Relaxed structures from a DFT study of interstitial C near the interface of SiO2 on the polar faces of 4H-SiC

They can include metastable forms and reference structures, such as a clean host or a free molecule. Learned potentials proposed many of the starting structures, and made any amorphous part.

A periodic cell (C92H8O63Si120, charge +2), relaxed in r2SCAN:
283
Lattice="11.0972 0 0 -0.4268 11.089 0 -0.8096 0.6209 25.9901" pbc="T T T"
C 4.061 4.667 0.481
C 4.927 1.669 0.645
C 3.176 7.654 0.608
C 7.965 1.068 0.719
C 1.889 2.412 0.744
C 0.977 5.329 0.709
C 6.165 6.892 0.679
C 8.286 9.05 0.696
C 2.321 10.588 0.741
C 10.855 0.138 0.751
C 10.017 3.08 0.77
C 7.037 3.918 0.755
C 9.19 6.094 0.796
C 0.19 8.317 0.785
C 5.305 9.847 0.77
Si 2.758 5.883 1.145
Si 3.625 2.933 1.217
Si 7.039 10.349 1.246
Si 6.6 2.205 1.325
Si 5.742 5.16 1.264
Si 7.86 7.346 1.333
Si 4.883 8.114 1.308
Si 1.902 8.847 1.319
Si 4.035 11.072 1.344
Si 1.464 0.69 1.358
Si 0.609 3.608 1.362
Si 8.742 4.346 1.367
Si -0.219 6.614 1.413
Si 9.991 9.526 1.36
Si 9.638 1.393 1.475
C 3.625 2.933 3.149
C 2.758 5.875 3.108
C 1.477 0.699 3.244
C 6.603 2.183 3.218
C 0.626 3.641 3.247
C 8.743 4.388 3.245
C 5.736 5.143 3.174
C 7.884 7.348 3.22
C 4.886 8.102 3.199
C 1.914 8.835 3.215
C 10.011 9.551 3.246
C 7.043 10.342 3.174
C 4.042 11.068 3.227
C 9.611 1.419 3.314
C -0.213 6.602 3.272
Si 6.181 0.461 3.833
Si 3.192 1.212 3.831
Si 5.318 3.42 3.815
Si 2.347 4.16 3.797
Si 7.445 5.624 3.83
Si 4.456 6.371 3.796
Si 1.505 7.103 3.826
Si 6.601 8.602 3.809
Si 3.615 9.337 3.838
Si 0.22 1.927 3.896
Si 8.308 2.665 3.864
Si 10.452 4.875 3.868
Si 9.591 7.834 3.865
Si 0.629 10.057 3.856
Si 8.737 10.782 3.872
C 6.183 0.453 5.736
C 3.196 1.209 5.742
C 5.325 3.417 5.726
C 2.352 4.162 5.719
C 7.452 5.629 5.731
C 4.464 6.376 5.711
C 1.504 7.107 5.733
C 6.602 8.6 5.719
C 3.619 9.337 5.742
C 0.215 1.931 5.78
C 8.31 2.667 5.753
C 10.452 4.884 5.757
C 9.596 7.84 5.757
C 0.636 10.062 5.761
C 8.74 10.79 5.761
Si 6.6 2.176 6.347
Si 5.741 5.147 6.335
Si -0.205 6.612 6.349
Si 7.875 7.361 6.336
Si 4.896 8.099 6.338
Si 1.496 0.702 6.376
Si 9.593 1.431 6.359
Si 3.624 2.931 6.355
Si 0.65 3.664 6.356
Si 8.738 4.395 6.35
Si 2.773 5.879 6.356
Si 1.92 8.83 6.362
Si 10.025 9.565 6.371
Si 7.032 10.315 6.36
Si 4.049 11.062 6.355
C 9.595 1.432 8.244
C 6.6 2.172 8.243
C 0.657 3.666 8.248
C 8.742 4.396 8.243
C 5.739 5.154 8.233
C -0.2 6.618 8.241
C 7.875 7.37 8.226
C 4.9 8.101 8.246
C 1.498 0.705 8.283
C 3.627 2.929 8.266
C 2.772 5.881 8.273
C 1.923 8.83 8.271
C 10.03 9.572 8.271
C 7.039 10.323 8.261
C 4.051 11.06 8.267
Si 10.052 3.148 8.833
Si 7.003 3.904 8.822
Si 9.172 6.151 8.808
Si -0.222 0.216 8.88
Si 7.893 0.963 8.885
Si 4.902 1.699 8.892
Si 1.925 2.442 8.892
Si 4.049 4.65 8.894
Si 1.066 5.382 8.892
Si 6.176 6.873 8.864
Si 3.206 7.602 8.891
Si 0.213 8.335 8.881
Si 8.313 9.084 8.87
Si 5.338 9.823 8.864
Si 2.35 10.552 8.885
C 10.062 3.139 10.709
C 6.987 3.906 10.689
C 9.166 6.159 10.669
C 7.901 0.976 10.813
C 4.904 1.704 10.831
C 1.927 2.449 10.812
C 4.052 4.653 10.818
C 1.064 5.378 10.822
C 6.175 6.884 10.784
C 3.22 7.601 10.831
C 0.213 8.329 10.794
C 8.313 9.086 10.781
C 5.358 9.83 10.77
C 2.36 10.546 10.806
C -0.646 11.313 10.789
Si 8.738 4.396 11.098
Si 1.502 0.716 11.355
Si 9.608 1.471 11.437
Si 6.624 2.218 11.425
Si 0.616 3.652 11.443
Si 5.772 5.155 11.393
Si 2.778 5.872 11.447
Si -0.258 6.588 11.377
Si 7.891 7.343 11.37
Si 4.927 8.136 11.414
Si 1.926 8.81 11.405
Si 10.022 9.581 11.356
Si 7.057 10.334 11.405
Si 4.089 11.045 11.359
Si 3.622 2.942 11.459
C 8.721 4.375 12.828
C 1.522 0.694 13.23
C 5.787 5.197 13.297
C -0.336 6.529 13.292
C 7.882 7.323 13.28
C 1.74 8.729 13.313
C 9.981 9.597 13.257
C 7.064 10.347 13.31
C 4.128 10.943 13.276
C 9.61 1.492 13.45
C 6.623 2.241 13.38
C 3.613 2.937 13.43
C 0.576 3.635 13.425
C 2.775 5.881 13.371
C 4.871 8.319 13.423
Si 0.56 10.086 13.714
Si 7.627 5.486 13.813
C 4.069 9.569 13.811
Si 3.236 1.166 13.902
Si 8.363 2.923 13.896
Si 10.176 4.797 13.863
Si 1.345 6.978 13.894
Si 9.58 7.839 13.851
Si 8.742 10.833 13.944
Si 6.259 0.494 13.957
Si 0.262 1.873 13.992
Si 5.351 3.49 13.968
Si 2.263 4.188 14.046
Si 4.503 6.418 13.998
Si 6.703 8.624 13.958
Si 2.625 9.188 14.861
C 8.712 4.443 15.164
H 1.257 7.058 15.363
O 1.197 10.112 15.394
O 9.567 7.99 15.479
O 6.022 0.387 15.552
O 3.118 1.035 15.556
O 0.527 1.471 15.646
O 5.502 3.669 15.597
O 4.696 6.185 15.622
O 7.005 8.618 15.586
O 8.787 10.539 15.573
O 1.995 4.396 15.668
H 8.695 4.475 16.249
O 3.084 8.485 16.174
Si 8.5 9.031 16.152
Si 1.738 0.546 16.252
Si 5.13 4.915 16.571
H 10.403 1.693 17.123
Si 6.158 0.599 17.155
Si 2.312 4.854 17.201
O 7.453 1.542 17.345
O 3.85 4.449 17.444
O 2.176 6.442 17.477
O 4.86 1.383 17.738
O 6.214 5.295 17.695
Si 2.857 7.878 17.67
O 8.744 8.943 17.713
O 5.819 10.187 17.797
O 1.398 11.306 17.801
O 10.025 1.461 17.977
O 4.357 7.892 18.231
O 1.422 4.101 18.302
Si 8.588 2.057 18.39
O 8.662 3.694 18.419
O 1.844 8.829 18.468
O 8.968 6.429 18.669
Si 5.509 8.909 18.771
Si 8.412 7.935 18.944
O 6.795 7.98 19.041
Si 1.46 10.269 19.112
Si 4.62 2.111 19.18
Si 5.913 4.959 19.303
O 3.059 2.433 19.427
O 5.55 3.389 19.378
Si 8.741 4.988 19.415
Si 1.872 3.47 19.747
O 8.159 1.412 19.802
O 0.003 10.243 19.759
H 4.859 5.794 19.864
O 7.293 5.145 20.127
O 9.094 8.57 20.246
O 4.956 9.476 20.159
O 2.575 10.626 20.23
O 5.114 1.043 20.269
O 0.566 2.745 20.362
O 9.905 4.735 20.494
O 2.365 4.598 20.828
Si 4.123 10.711 20.762
Si 10.045 9.718 20.877
Si 8.612 1.158 21.331
Si -0.51 3.514 21.326
O 9.141 10.941 21.406
O 1.044 6.694 21.715
O 9.458 2.47 21.772
Si 1.627 5.238 22.145
O -0.218 9.03 22.074
O 7.289 0.965 22.241
O 4.485 10.688 22.325
O 0.381 4.223 22.498
Si 0.209 7.633 22.744
Si 5.605 11.548 23.14
O 9.973 6.801 23.178
O 2.536 5.515 23.454
O 5.22 1.605 23.884
O 1.168 7.911 24.021
O 8.83 4.487 24.087
O 4.105 3.73 24.212
O 9.782 2.064 24.314
O 5.077 6.022 24.286
O 3.947 8.22 24.251
O 6.689 8.273 24.258
O 2.375 10.138 24.313
O 8.714 10.402 24.325
O -0.001 11.259 24.315
O 2.612 1.615 24.357
O 6.167 10.681 24.359
Si 9.593 5.899 24.459
Si 3.674 5.209 24.576
Si 2.449 8.586 24.746
Si 4.055 2.245 24.762
Si 5.329 7.543 24.798
Si 7.333 9.685 24.837
Si 1.497 11.345 24.887
Si 9.637 11.653 24.877
Si 8.804 3.15 25.033
O 7.458 2.163 25.313
O -0.088 5.688 25.27
O 8.56 6.8 25.338
H 0.998 3.045 25.639
H 6.261 4.526 25.65
H -0.641 8.893 25.679
H 4.457 10.477 25.668

A periodic cell (C92H8O63Si120, charge +1, net moment 1 μB), relaxed in r2SCAN:
283
Lattice="11.0972 0 0 -0.4268 11.089 0 -0.8096 0.6209 25.9901" pbc="T T T"
C 4.063 4.651 0.487
C 4.931 1.65 0.636
C 3.173 7.642 0.612
C 7.962 1.055 0.721
C 1.887 2.398 0.744
C 0.974 5.317 0.713
C 6.161 6.88 0.685
C 8.281 9.04 0.695
C 2.319 10.575 0.744
C 10.853 0.125 0.754
C 10.014 3.066 0.772
C 7.035 3.905 0.761
C 9.187 6.082 0.8
C 0.186 8.305 0.789
C 5.304 9.832 0.772
Si 2.757 5.87 1.15
Si 3.626 2.916 1.216
Si 6.597 2.191 1.329
Si 5.74 5.147 1.274
Si 7.856 7.335 1.337
Si 4.88 8.101 1.315
Si 1.899 8.834 1.325
Si 7.036 10.336 1.252
Si 4.034 11.059 1.347
Si 1.462 0.677 1.362
Si 0.607 3.594 1.365
Si 8.739 4.333 1.372
Si -0.222 6.601 1.417
Si 9.987 9.513 1.364
Si 9.635 1.379 1.478
C 3.623 2.917 3.148
C 2.754 5.862 3.11
C 1.472 0.686 3.246
C 6.598 2.169 3.22
C 0.622 3.627 3.247
C 8.739 4.375 3.247
C 5.732 5.131 3.179
C 7.879 7.337 3.222
C 4.881 8.09 3.203
C 1.909 8.823 3.218
C 10.004 9.538 3.248
C 7.037 10.329 3.178
C 4.038 11.054 3.228
C 9.606 1.405 3.316
C -0.217 6.59 3.274
Si 6.175 0.447 3.841
Si 3.188 1.197 3.837
Si 5.314 3.407 3.82
Si 2.343 4.146 3.799
Si 7.442 5.613 3.836
Si 4.452 6.36 3.804
Si 1.501 7.091 3.832
Si 6.595 8.589 3.819
Si 3.61 9.325 3.847
Si 0.215 1.913 3.901
Si 8.304 2.651 3.868
Si 10.449 4.863 3.872
Si 9.585 7.822 3.872
Si 0.623 10.044 3.863
Si 8.73 10.768 3.881
C 6.175 0.439 5.74
C 3.189 1.194 5.746
C 5.319 3.404 5.726
C 2.346 4.149 5.716
C 7.447 5.617 5.733
C 4.458 6.365 5.715
C 1.498 7.095 5.734
C 6.593 8.586 5.725
C 3.612 9.325 5.748
C 0.207 1.917 5.781
C 8.306 2.654 5.751
C 10.449 4.871 5.755
C 9.589 7.827 5.76
C 0.627 10.05 5.763
C 8.729 10.775 5.768
Si 6.596 2.163 6.349
Si 5.735 5.135 6.341
Si 7.868 7.349 6.347
Si 1.488 0.689 6.385
Si 9.586 1.416 6.367
Si 3.616 2.919 6.358
Si 0.645 3.65 6.361
Si 8.735 4.383 6.352
Si 2.767 5.867 6.363
Si -0.211 6.6 6.355
Si 4.888 8.089 6.354
Si 1.912 8.818 6.372
Si 10.015 9.552 6.383
Si 7.019 10.299 6.378
Si 4.042 11.048 6.37
C 9.586 1.415 8.246
C 6.599 2.159 8.234
C 0.651 3.651 8.247
C 8.742 4.385 8.234
C 5.733 5.141 8.232
C -0.207 6.606 8.238
C 7.864 7.359 8.23
C 1.487 0.692 8.284
C 3.617 2.92 8.26
C 2.763 5.869 8.27
C 4.889 8.09 8.262
C 1.913 8.819 8.272
C 10.017 9.559 8.275
C 7.02 10.304 8.28
C 4.041 11.049 8.282
Si 10.047 3.131 8.834
Si 7.005 3.892 8.814
Si 9.166 6.142 8.81
Si 7.884 0.944 8.895
Si 4.899 1.701 8.885
Si 1.918 2.425 8.903
Si 4.04 4.64 8.896
Si 1.058 5.369 8.896
Si 6.168 6.86 8.881
Si 3.192 7.589 8.908
Si 0.203 8.324 8.891
Si 8.303 9.071 8.893
Si 5.317 9.806 8.906
Si 2.333 10.541 8.899
Si -0.657 11.29 8.895
C 10.059 3.119 10.702
C 7.002 3.892 10.668
C 9.16 6.153 10.662
C 7.891 0.95 10.814
C 4.908 1.723 10.798
C 1.921 2.429 10.821
C 4.046 4.644 10.814
C 1.053 5.362 10.814
C 6.163 6.865 10.791
C 3.193 7.583 10.829
C 0.201 8.318 10.79
C 8.301 9.075 10.797
C 5.312 9.811 10.841
C 2.333 10.535 10.813
C -0.656 11.297 10.796
Si 8.747 4.388 11.089
Si 4.037 11.09 11.332
Si 1.482 0.697 11.398
Si 9.601 1.45 11.443
Si 6.638 2.213 11.412
Si 0.61 3.639 11.445
Si 5.781 5.122 11.381
Si -0.263 6.581 11.38
Si 7.881 7.33 11.386
Si 1.902 8.794 11.438
Si 10.023 9.565 11.393
Si 7.033 10.312 11.438
Si 3.616 2.939 11.46
Si 2.762 5.858 11.452
Si 4.885 8.076 11.483
C 8.76 4.378 12.814
C 4.204 11.325 13.227
C 1.51 0.672 13.266
C 6.708 2.271 13.347
C 5.838 5.087 13.27
C -0.327 6.526 13.278
C 7.888 7.305 13.289
C 1.806 8.699 13.328
C 10.03 9.575 13.268
C 7.035 10.31 13.337
C 9.605 1.467 13.434
C 3.613 2.97 13.44
C 0.574 3.627 13.408
C 2.772 5.85 13.37
C 4.905 7.999 13.458
Si 10.201 4.807 13.849
Si 7.656 5.465 13.802
Si 9.586 7.831 13.849
Si 8.407 2.932 13.875
Si 1.336 6.984 13.921
Si 0.629 10.03 13.904
Si 8.756 10.788 13.94
Si 6.353 0.586 13.97
Si 3.112 1.284 13.971
Si 0.237 1.877 14.007
Si 5.396 3.43 13.963
Si 2.243 4.198 14.049
Si 4.558 6.228 13.958
Si 6.65 8.551 14
C 3.982 10.378 14.114
Si 3.378 8.75 14.284
C 8.742 4.434 15.149
H 1.183 6.969 15.375
O 9.545 7.958 15.48
O 0.729 10.203 15.543
O 6.137 0.581 15.563
O 2.984 1.055 15.588
O 5.548 3.581 15.596
O 4.733 6.063 15.592
O 6.995 8.587 15.623
O 8.758 10.529 15.571
O 0.464 1.643 15.666
O 1.997 4.401 15.67
O 3.092 8.434 15.821
Si 1.565 0.532 16.246
H 8.725 4.465 16.235
Si 8.504 9.021 16.15
Si 5.159 4.822 16.566
H 10.439 1.797 17.14
Si 6.217 0.738 17.165
Si 2.351 4.906 17.179
O 7.48 1.711 17.381
O 3.862 4.394 17.433
O 2.305 6.503 17.388
Si 2.941 7.983 17.367
O 4.892 1.476 17.749
O 6.237 5.222 17.69
O 8.783 8.967 17.712
O 5.935 10.327 17.79
O 1.312 11.436 17.83
O 4.444 8.046 17.937
O 10.057 1.525 17.985
O 1.966 8.956 18.203
O 1.439 4.235 18.322
Si 8.639 2.133 18.423
O 8.731 3.762 18.499
O 8.978 6.481 18.715
Si 5.539 8.996 18.651
Si 8.405 7.986 18.943
O 6.788 8.03 18.982
Si 1.471 10.282 19
Si 4.59 2.16 19.199
Si 5.898 4.994 19.305
O 3.023 2.469 19.424
O 5.497 3.443 19.489
Si 8.737 5.059 19.48
Si 1.86 3.532 19.736
O 0.036 10.102 19.694
O 8.191 1.443 19.812
H 4.852 5.891 19.784
O 4.911 9.486 20.04
O 7.266 5.205 20.144
O 2.548 10.609 20.182
O 5.066 1.063 20.272
O 0.525 2.839 20.334
O 9.027 8.621 20.278
O 9.861 4.825 20.608
Si 4.097 10.701 20.701
O 2.381 4.609 20.862
Si 10.07 9.717 20.851
Si 8.65 1.171 21.331
Si -0.525 3.566 21.352
O 9.239 10.996 21.383
O 1.051 6.696 21.737
O 9.457 2.502 21.795
O -0.226 9.026 22.073
O 7.32 0.926 22.229
Si 1.637 5.243 22.169
O 4.511 10.636 22.261
O 0.394 4.229 22.533
Si 0.203 7.636 22.749
Si 5.605 11.514 23.093
O 9.968 6.801 23.187
O 2.543 5.517 23.482
O 5.2 1.569 23.833
O 1.155 7.917 24.034
O 8.829 4.476 24.09
O 4.12 3.714 24.214
O 9.777 2.05 24.322
O 5.086 6.007 24.296
O 3.942 8.2 24.256
O 6.686 8.26 24.265
O 2.385 10.131 24.319
O 8.707 10.393 24.325
O 6.155 10.664 24.338
O -0.002 11.245 24.321
O 2.608 1.606 24.359
Si 9.592 5.89 24.461
Si 3.685 5.192 24.589
Si 4.064 2.221 24.745
Si 5.327 7.53 24.805
Si 2.447 8.576 24.751
Si 7.323 9.68 24.834
Si 1.497 11.334 24.89
Si 9.635 11.639 24.881
Si 8.798 3.139 25.035
O 7.446 2.156 25.312
O -0.09 5.677 25.274
O 8.556 6.786 25.342
H 0.995 3.029 25.639
H 6.258 4.514 25.656
H -0.644 8.881 25.683
H 4.459 10.464 25.67

A periodic cell (C92H8O63Si120, charge -1, net moment 1 μB), relaxed in r2SCAN:
283
Lattice="11.0972 0 0 -0.4268 11.089 0 -0.8096 0.6209 25.9901" pbc="T T T"
C 4.066 4.642 0.485
C 4.932 1.64 0.633
C 3.175 7.631 0.61
C 7.965 1.046 0.717
C 1.888 2.387 0.741
C 0.978 5.307 0.714
C 6.163 6.87 0.685
C 8.28 9.03 0.693
C 2.322 10.565 0.743
C 10.855 0.111 0.758
C 10.016 3.058 0.774
C 7.036 3.895 0.759
C 9.188 6.072 0.797
C 0.186 8.293 0.786
C 5.305 9.822 0.768
Si 3.627 2.905 1.219
Si 2.759 5.86 1.156
Si 6.599 2.18 1.331
Si 5.742 5.136 1.279
Si 7.858 7.325 1.34
Si 4.881 8.092 1.319
Si 1.899 8.823 1.327
Si 7.036 10.326 1.256
Si 4.036 11.048 1.349
Si 1.464 0.666 1.367
Si 0.609 3.584 1.369
Si 8.74 4.324 1.375
Si -0.221 6.59 1.42
Si 9.987 9.501 1.369
Si 9.636 1.369 1.481
C 3.621 2.906 3.143
C 2.753 5.851 3.106
C 1.471 0.675 3.243
C 6.596 2.158 3.215
C 0.62 3.616 3.243
C 8.737 4.364 3.243
C 5.73 5.119 3.175
C 7.878 7.325 3.218
C 4.88 8.079 3.199
C 1.907 8.812 3.213
C 10.002 9.526 3.245
C 7.036 10.319 3.173
C 4.036 11.043 3.224
C 9.604 1.393 3.312
C -0.22 6.579 3.27
Si 6.173 0.436 3.847
Si 3.187 1.186 3.843
Si 5.311 3.395 3.825
Si 2.341 4.134 3.805
Si 7.439 5.601 3.84
Si 4.45 6.349 3.809
Si 1.498 7.079 3.836
Si 6.593 8.578 3.824
Si 0.212 1.902 3.905
Si 8.301 2.64 3.873
Si 10.447 4.851 3.876
Si 9.583 7.81 3.877
Si 3.608 9.314 3.852
Si 0.621 10.033 3.867
Si 8.727 10.757 3.886
C 6.17 0.426 5.734
C 3.185 1.183 5.74
C 8.299 2.641 5.747
C 5.313 3.391 5.72
C 2.341 4.137 5.71
C 10.444 4.86 5.75
C 7.442 5.605 5.726
C 4.453 6.353 5.709
C 1.493 7.083 5.727
C 6.589 8.574 5.719
C 3.608 9.313 5.741
C 0.201 1.906 5.774
C 9.584 7.816 5.754
C 0.622 10.038 5.757
C 8.724 10.763 5.762
Si 5.729 5.121 6.347
Si 1.482 0.679 6.391
Si 9.579 1.405 6.374
Si 6.588 2.149 6.359
Si 3.611 2.906 6.367
Si 0.639 3.639 6.367
Si 8.729 4.371 6.358
Si 2.761 5.855 6.369
Si -0.216 6.588 6.362
Si 7.863 7.337 6.353
Si 4.883 8.076 6.362
Si 1.908 8.807 6.378
Si 10.011 9.54 6.39
Si 7.013 10.287 6.387
Si 4.037 11.035 6.381
C 9.575 1.403 8.24
C 6.585 2.143 8.23
C 0.642 3.641 8.239
C 8.732 4.371 8.227
C 5.726 5.126 8.223
C -0.213 6.595 8.232
C 7.859 7.346 8.221
C 1.477 0.683 8.272
C 3.608 2.907 8.253
C 2.756 5.857 8.261
C 4.883 8.075 8.252
C 1.906 8.807 8.26
C 10.011 9.547 8.268
C 7.011 10.29 8.272
C 4.033 11.035 8.271
Si 10.036 3.119 8.84
Si 6.993 3.873 8.823
Si 9.159 6.128 8.816
Si 7.87 0.93 8.906
Si 4.883 1.681 8.908
Si 1.909 2.414 8.909
Si 4.032 4.627 8.903
Si 1.05 5.358 8.901
Si 6.162 6.845 8.885
Si 3.186 7.58 8.913
Si 0.201 8.315 8.899
Si 8.295 9.058 8.9
Si 5.305 9.793 8.925
Si 2.325 10.532 8.907
Si -0.666 11.279 8.899
C 10.046 3.106 10.696
C 6.988 3.866 10.665
C 9.156 6.137 10.658
C 7.873 0.933 10.805
C 4.882 1.701 10.798
C 1.905 2.423 10.81
C 4.035 4.637 10.802
C 1.045 5.352 10.805
C 6.162 6.844 10.776
C 3.186 7.577 10.815
C 0.2 8.309 10.786
C 8.295 9.058 10.786
C 5.3 9.789 10.827
C 2.32 10.531 10.783
C -0.672 11.287 10.784
Si 8.729 4.371 11.093
Si 1.471 0.684 11.398
Si 9.578 1.435 11.446
Si 6.604 2.178 11.446
Si 0.598 3.63 11.448
Si 5.774 5.102 11.383
Si -0.265 6.574 11.385
Si 7.874 7.316 11.389
Si 1.909 8.809 11.442
Si 10.015 9.555 11.394
Si 7.013 10.295 11.447
Si 4.026 11.064 11.431
Si 3.603 2.93 11.471
Si 2.755 5.856 11.453
Si 4.885 8.059 11.488
C 8.748 4.361 12.814
C 4.071 11.335 13.227
C 1.466 0.691 13.253
C 6.665 2.205 13.344
C 5.827 5.057 13.262
C -0.308 6.534 13.274
C 7.888 7.287 13.285
C 1.869 8.764 13.325
C 10.032 9.57 13.262
C 7.034 10.281 13.312
C 9.578 1.464 13.418
C 3.569 3.004 13.42
C 0.556 3.631 13.401
C 2.756 5.865 13.357
C 4.913 7.947 13.413
Si 10.188 4.802 13.842
Si 7.637 5.448 13.791
Si 9.587 7.825 13.833
Si 3.142 1.262 13.896
Si 8.346 2.897 13.86
Si 5.374 3.385 13.931
Si 4.552 6.222 13.927
Si 1.371 7.041 13.913
Si 0.644 10.051 13.887
Si 8.727 10.783 13.913
Si 6.19 0.432 14.036
Si 0.211 1.875 13.986
Si 2.235 4.211 14.025
Si 6.628 8.549 13.975
Si 3.494 8.883 14.275
C 4.321 10.402 14.379
C 8.72 4.417 15.138
H 1.161 6.996 15.361
O 2.954 1.136 15.541
O 9.544 7.946 15.469
O 0.737 10.224 15.533
O 8.766 10.525 15.549
O 6.476 0.865 15.599
O 5.516 3.563 15.573
O 4.729 6.057 15.572
O 6.995 8.577 15.61
O 0.417 1.649 15.653
O 1.989 4.436 15.659
O 3.083 8.336 15.75
Si 8.502 9.021 16.115
Si 1.572 0.572 16.197
H 8.701 4.456 16.225
Si 5.152 4.81 16.524
H 10.37 1.736 17.045
Si 6.248 0.85 17.167
Si 2.358 4.935 17.157
Si 2.955 8.008 17.307
O 3.863 4.404 17.427
O 2.331 6.523 17.433
O 7.375 1.907 17.619
O 4.848 1.494 17.731
O 6.246 5.202 17.653
O 8.808 8.986 17.683
O 5.968 10.415 17.769
O 1.309 11.473 17.798
O 10.018 1.519 17.921
O 4.455 8.131 17.895
O 1.976 8.986 18.154
O 1.44 4.269 18.311
Si 8.682 2.197 18.479
O 8.867 3.817 18.584
Si 5.559 9.072 18.594
O 9.001 6.543 18.79
O 6.795 8.087 18.948
Si 8.41 8.052 18.931
Si 1.491 10.314 18.944
Si 4.562 2.193 19.169
Si 5.885 5.02 19.258
O 2.988 2.473 19.431
O 5.434 3.493 19.503
Si 8.748 5.119 19.537
Si 1.845 3.563 19.716
H 4.865 5.959 19.717
O 0.071 10.135 19.694
O 8.319 1.475 19.878
O 4.955 9.542 20.009
O 7.243 5.221 20.124
O 2.573 10.632 20.138
O 5.067 1.119 20.263
O 0.485 2.917 20.326
O 9.005 8.73 20.267
O 9.819 4.906 20.731
Si 4.118 10.742 20.659
Si -0.994 9.762 20.847
O 2.391 4.62 20.858
Si 8.72 1.2 21.394
Si -0.529 3.625 21.391
O 9.328 11.042 21.466
O 1.069 6.705 21.737
O 9.488 2.547 21.879
O -0.211 9.02 22.057
Si 1.666 5.256 22.167
O 4.529 10.667 22.229
O 7.364 0.938 22.259
O 0.428 4.25 22.564
Si 0.21 7.638 22.742
Si 5.623 11.522 23.081
O 9.977 6.805 23.191
O 2.574 5.541 23.477
O 5.215 1.569 23.838
O 1.156 7.918 24.034
O 8.844 4.469 24.092
O 4.108 3.705 24.209
O 9.796 2.042 24.345
O 5.103 5.993 24.303
O 3.946 8.182 24.255
O 6.689 8.25 24.266
O 2.397 10.121 24.321
O 8.707 10.388 24.33
O 6.152 10.649 24.323
O 0.003 11.226 24.326
O 2.616 1.59 24.354
Si 9.603 5.886 24.46
Si 3.695 5.186 24.593
Si 4.069 2.211 24.745
Si 5.333 7.518 24.81
Si 2.452 8.565 24.753
Si 7.32 9.674 24.835
Si 1.504 11.32 24.893
Si 9.642 11.625 24.891
Si 8.808 3.132 25.041
O 7.453 2.15 25.307
O -0.081 5.673 25.272
O 8.56 6.774 25.338
H 0.994 3.019 25.637
H 6.26 4.504 25.655
H -0.645 8.869 25.681
H 4.462 10.454 25.667
